Relaxed structures from a DFT study of these cases:
- a Ge dangling bond (backed by three Ge) with added H near the interface of GeO2 on Ge(001) (model 2)
- a Ge dangling bond (backed by three Ge) near the interface of GeO2 on Ge(001) (model 2)

They can include metastable forms and reference structures, such as a clean host or a free molecule. Learned potentials proposed many of the starting structures, and made any amorphous part.

A periodic cell (Ge124H5O64, net moment 1 μB), relaxed in HSE06:
193
Lattice="11.3532 0 0 0 11.3532 0 -0.3471 0.6245 28.2975" pbc="T T T"
O 11.106 2.506 0.099
Ge 4.574 4.314 0.104
O 6.203 8.164 0.15
Ge 7.641 1.673 0.187
O 0.654 8.359 0.191
O 3.981 9.799 0.362
O 9.849 10.154 0.892
O 9.532 4.503 1.036
Ge 2.9 5.691 1.403
Ge 5.2 8.957 1.354
Ge 11.062 9.008 1.541
Ge 5.86 2.825 1.554
Ge 8.393 5.717 1.649
Ge 8.7 11.331 1.622
Ge 2.243 0.756 1.767
Ge 0.37 2.434 1.766
Ge 1.366 4.414 2.838
Ge 4.111 7.262 2.842
Ge 6.903 10.145 2.813
Ge 9.802 7.312 2.856
Ge 4.191 1.643 2.961
Ge 1.284 10.219 2.999
Ge 9.9 1.493 3.125
Ge 6.963 4.382 3.082
Ge 11.251 5.851 4.238
Ge 5.577 0.174 4.34
Ge 2.704 8.676 4.286
Ge 8.312 8.679 4.267
Ge 8.438 2.985 4.431
Ge 2.802 3.114 4.362
Ge 5.535 5.896 4.368
Ge 11.252 0.117 4.561
Ge 1.277 7.269 5.723
Ge 4.168 10.064 5.715
Ge 1.377 1.643 5.769
Ge 6.965 1.577 5.815
Ge 9.885 4.44 5.757
Ge 4.142 4.489 5.839
Ge 6.994 7.273 5.775
Ge 9.738 10.04 5.796
Ge 2.744 11.496 7.103
Ge 8.4 0.16 7.208
Ge -0.053 3.036 7.198
Ge 5.532 3.006 7.233
Ge 8.424 5.834 7.162
Ge 2.704 5.906 7.198
Ge 11.187 8.636 7.181
Ge 5.579 8.692 7.19
Ge 1.29 10.114 8.529
Ge 9.851 1.597 8.59
Ge 6.992 4.434 8.604
Ge 1.31 4.482 8.634
Ge 9.816 7.222 8.635
Ge 4.159 7.285 8.615
Ge 7.012 10.098 8.626
Ge 4.012 1.443 8.758
H 3.014 0.541 9.778
Ge 8.441 3.035 9.994
Ge 5.588 5.861 10.036
Ge 2.73 8.738 9.962
Ge 8.409 8.657 10.03
Ge -0.068 11.546 10.013
Ge 2.718 3.103 10.087
Ge -0.106 5.854 10.072
Ge 5.655 11.529 10.058
Ge 7.022 1.669 11.442
Ge 1.362 7.306 11.407
Ge 4.157 10.131 11.387
Ge 9.853 10.087 11.402
Ge 1.321 1.631 11.482
Ge 9.824 4.415 11.471
Ge 4.194 4.461 11.509
Ge 6.976 7.279 11.489
Ge -0.068 8.675 12.826
Ge 5.487 8.704 12.84
Ge 2.804 11.549 12.84
Ge 8.39 11.506 12.755
Ge -0.117 3.023 12.915
Ge 5.61 3.038 12.948
Ge 8.398 5.826 12.882
Ge 2.763 5.92 12.869
Ge 9.772 1.509 14.202
Ge 9.913 7.204 14.238
Ge 1.401 10.07 14.207
Ge 6.92 10.161 14.171
Ge 4.224 1.541 14.343
Ge 1.331 4.522 14.267
Ge 7 4.476 14.422
Ge 4.126 7.331 14.373
Ge 8.27 8.57 15.381
Ge -0.027 11.506 15.502
Ge 8.392 2.899 15.648
Ge 2.802 3.096 15.56
Ge -0.101 5.85 15.804
Ge 5.866 6.285 15.782
Ge 2.672 8.696 15.817
Ge 5.63 11.448 15.831
O 7.144 7.441 16.132
H 3.649 3.952 16.512
Ge 1.21 1.778 16.784
O 8.838 9.424 16.802
Ge 10.112 3.99 16.952
Ge 7.053 1.591 17.19
Ge 10.39 10.101 17.239
Ge 1.045 7.467 17.3
Ge 4.048 10.117 17.262
O 0.057 2.921 17.52
O 5.276 6.196 17.459
O -0.012 8.762 17.887
O 5.919 2.709 18.037
Ge 2.599 0.544 18.36
O 9.226 4.282 18.452
O 4.583 8.91 18.478
O 9.992 11.261 18.49
O 1.638 6.621 18.748
Ge 5.307 7.348 18.786
Ge 8.363 0.449 18.912
O 7.349 10.36 18.985
O 3.359 1.981 19.103
Ge 5.004 2.381 19.485
O 1.606 10.996 19.498
O 6.799 7.726 19.629
O 4.412 6.399 19.963
Ge 9.837 4.254 20.076
O 5.651 0.912 20.176
H 8.515 1.174 20.244
O 10.755 5.729 20.288
Ge 1.143 5.907 20.271
Ge 7.292 9.253 20.308
O 10.815 2.858 20.465
O 1.833 4.298 20.539
O 5.15 3.64 20.656
O 8.42 4.023 21.044
O 8.849 9.054 21.035
Ge 1.084 11.256 21.136
Ge 5.018 5.291 21.162
Ge 0.926 3.05 21.394
O 10.74 11.036 21.386
O 1.669 1.496 21.563
O 1.568 6.897 21.642
O 6.341 9.985 21.602
Ge 5.708 11.592 21.776
O 6.505 5.832 21.878
O 1.803 9.966 22.034
O 3.977 8.293 22.34
Ge 9.743 9.919 22.265
Ge 7.862 4.903 22.428
O 3.851 5.383 22.45
O 4.176 11.312 22.539
O 6.492 1.438 22.738
Ge 2.979 6.867 22.663
Ge 3.325 9.839 22.826
O 9.202 5.89 22.918
O 0.506 3.586 22.995
O 10.389 8.578 23.16
O 8.796 10.94 23.322
O 7.426 3.887 23.762
Ge 9.344 7.354 23.837
O 7.702 7.951 24.008
Ge 6.715 2.367 24.184
O 0.628 11.052 24.266
O 2.643 6.967 24.376
H 1.37 10.446 24.429
O 3.006 9.75 24.561
Ge 0.917 3.271 24.652
O 2.569 2.716 24.759
Ge 8.465 11.225 25.009
O 5.334 2.779 25.149
O 7.851 1.499 25.175
O 10.209 7.058 25.3
O 0.691 4.811 25.398
O 5.11 8.144 25.378
Ge 3.363 8.219 25.367
Ge 6.82 8.494 25.416
O -0.103 2.117 25.467
O 7.155 10.205 25.573
Ge 0.113 11.759 25.762
Ge 3.811 2.733 25.971
O 9.849 11.138 26.074
Ge 10.77 5.683 26.181
O 9.381 4.686 26.549
O 7.519 7.567 26.714
O 2.518 8.168 26.874
O 3.817 1.293 26.97
O 3.523 4.117 27
O 1.257 11.351 27.022
H 6.627 1.814 27.211
O 0.167 6.361 27.59
O 5.345 6.093 27.673
Ge 1.315 7.604 28.05
Ge 2.672 11.782 27.996
Ge 9.172 3.865 28.083
Ge 6.605 7.221 28.162
